Relaxed structures: R-3m Cs2O(0001) on I4/mmm Sr4As2O(001)

5 cells of Cs2O(0001) on 3 of Sr4As2O(001), with [10-10] along [1-10]; the film is strained by −1.2% and −4.9% in the plane and +3.9% along its normal. The learned potential PET-MAD placed the film on the substrate, for up to three pairs of terminations. DFT then relaxed up to 6 Å on each side of the interface, with the rest of the substrate held and the rest of the film rigid, and the same atoms of each slab alone.

The interface (18 As, 30 Cs, 24 O and 36 Sr atoms), relaxed in r2SCAN+rVV10:
108
Lattice="4.8388 4.8388 0 -9.6777 4.8388 0 0 0 56" pbc="T T F"
Sr 0.001 0.007 7.216
Sr -4.838 4.846 7.216
Sr 0.001 4.846 7.216
As -2.423 2.415 7.75
As 2.415 2.415 7.75
As -2.423 7.254 7.75
O -4.839 4.838 9.82
O 0 4.838 9.82
O 4.839 4.838 9.82
Sr -0.003 2.42 9.949
Sr -7.26 4.838 9.946
Sr -2.421 4.838 9.946
Sr 2.418 4.838 9.946
Sr -4.841 7.259 9.949
Sr -0.003 7.259 9.949
As -2.419 2.419 12.205
As 2.419 2.419 12.205
As -2.419 7.258 12.205
Sr 0 0 12.815
Sr -4.839 4.839 12.815
Sr 0 4.839 12.815
Sr -2.419 2.419 15.317
Sr 2.419 2.419 15.317
Sr -2.419 7.258 15.317
As 0 0 15.927
As -4.839 4.839 15.927
As 0 4.839 15.927
Sr -4.839 2.419 18.142
O -2.419 2.419 18.142
Sr 0 2.419 18.142
O 2.419 2.419 18.142
Sr -7.258 4.839 18.142
Sr -2.419 4.839 18.142
Sr 2.419 4.839 18.142
Sr -4.839 7.258 18.142
O -2.419 7.258 18.142
As 0 0 20.356
As -4.839 4.839 20.356
As 0 4.839 20.356
Sr -2.419 2.419 20.966
Sr 2.419 2.419 20.966
Sr -2.419 7.258 20.966
Sr 0 0 23.468
Sr -4.839 4.839 23.468
Sr 0 4.839 23.468
As -2.419 2.419 24.078
As 2.419 2.419 24.078
As -2.419 7.258 24.078
Sr -4.84 2.42 26.349
Sr 0.003 2.419 26.343
Sr -7.258 4.838 26.349
Sr -2.42 4.837 26.334
Sr 2.418 4.842 26.343
Sr -4.841 7.258 26.333
O -4.839 4.838 26.469
O -0.001 4.839 26.47
O 4.839 4.838 26.469
As -2.416 2.423 28.551
As 2.423 2.424 28.55
As -2.429 7.25 28.552
Sr -0.015 4.834 29.036
Sr -4.823 4.855 29.042
Sr -4.845 9.663 29.035
Cs 0.713 1.635 32.465
Cs -6.165 3.465 32.527
Cs -2.258 4.456 32.494
Cs 1.69 5.499 32.465
Cs -5.174 7.379 32.496
O 0.014 3.812 33.998
O 3.861 4.803 34.006
O -3.824 2.861 34.101
O -6.77 5.806 34.101
O -2.866 6.766 34.125
Cs -1.572 2.207 35.608
Cs 2.253 3.217 35.61
Cs -4.513 5.117 35.623
Cs -0.612 6.053 35.61
Cs -3.575 9.018 35.615
Cs -3.833 2.886 39.153
Cs 0.038 3.854 39.153
Cs 3.909 4.822 39.153
Cs -6.737 5.79 39.153
Cs -2.866 6.757 39.153
O -1.575 2.24 40.72
O 2.296 3.208 40.72
O -8.349 4.176 40.72
O -4.478 5.144 40.72
O -0.607 6.112 40.72
Cs 0.674 1.589 42.288
Cs -6.1 3.524 42.288
Cs -2.229 4.492 42.288
Cs 1.642 5.46 42.288
Cs -5.133 7.395 42.288
Cs -1.56 2.251 45.821
Cs 2.311 3.219 45.821
Cs -8.335 4.187 45.821
Cs -4.464 5.154 45.821
Cs -0.592 6.122 45.821
O 0.685 1.595 47.353
O -6.09 3.531 47.353
O -2.218 4.499 47.353
O 1.653 5.466 47.353
O -5.122 7.402 47.353
Cs -3.839 2.877 48.939
Cs 0.032 3.845 48.939
Cs 3.903 4.813 48.939
Cs -6.743 5.78 48.939
Cs -2.871 6.748 48.939

The strained slab of R-3m Cs2O(0001) alone (30 Cs and 15 O atoms), relaxed in r2SCAN+rVV10:
45
Lattice="4.8388 4.8388 0 -9.6777 4.8388 0 0 0 30.24" pbc="T T F"
Cs 0.687 1.574 6.922
Cs -6.088 3.509 6.922
Cs -2.217 4.477 6.922
Cs 1.654 5.445 6.922
Cs -5.12 7.38 6.922
O -3.842 2.857 8.48
O 0.029 3.824 8.48
O 3.9 4.792 8.48
O -6.745 5.76 8.48
O -2.874 6.728 8.48
Cs -1.593 2.197 10.039
Cs 2.278 3.165 10.039
Cs -4.496 5.101 10.039
Cs -0.625 6.069 10.039
Cs -3.528 8.972 10.039
Cs -3.837 2.865 13.513
Cs 0.034 3.833 13.513
Cs 3.905 4.8 13.513
Cs -6.741 5.768 13.513
Cs -2.87 6.736 13.513
O -1.579 2.219 15.08
O 2.292 3.187 15.08
O -4.482 5.122 15.08
O -0.611 6.09 15.08
O -3.515 8.993 15.08
Cs 0.67 1.567 16.648
Cs -6.104 3.502 16.648
Cs -2.234 4.47 16.648
Cs 1.638 5.438 16.648
Cs -5.137 7.374 16.648
Cs -1.564 2.229 20.181
Cs 2.307 3.197 20.181
Cs -4.468 5.133 20.181
Cs -0.597 6.101 20.181
Cs -3.5 9.004 20.181
O 0.681 1.574 21.713
O -6.094 3.509 21.713
O -2.223 4.477 21.713
O 1.649 5.445 21.713
O -5.126 7.38 21.713
Cs -3.843 2.856 23.299
Cs 0.028 3.823 23.299
Cs 3.899 4.791 23.299
Cs -6.747 5.759 23.299
Cs -2.876 6.727 23.299
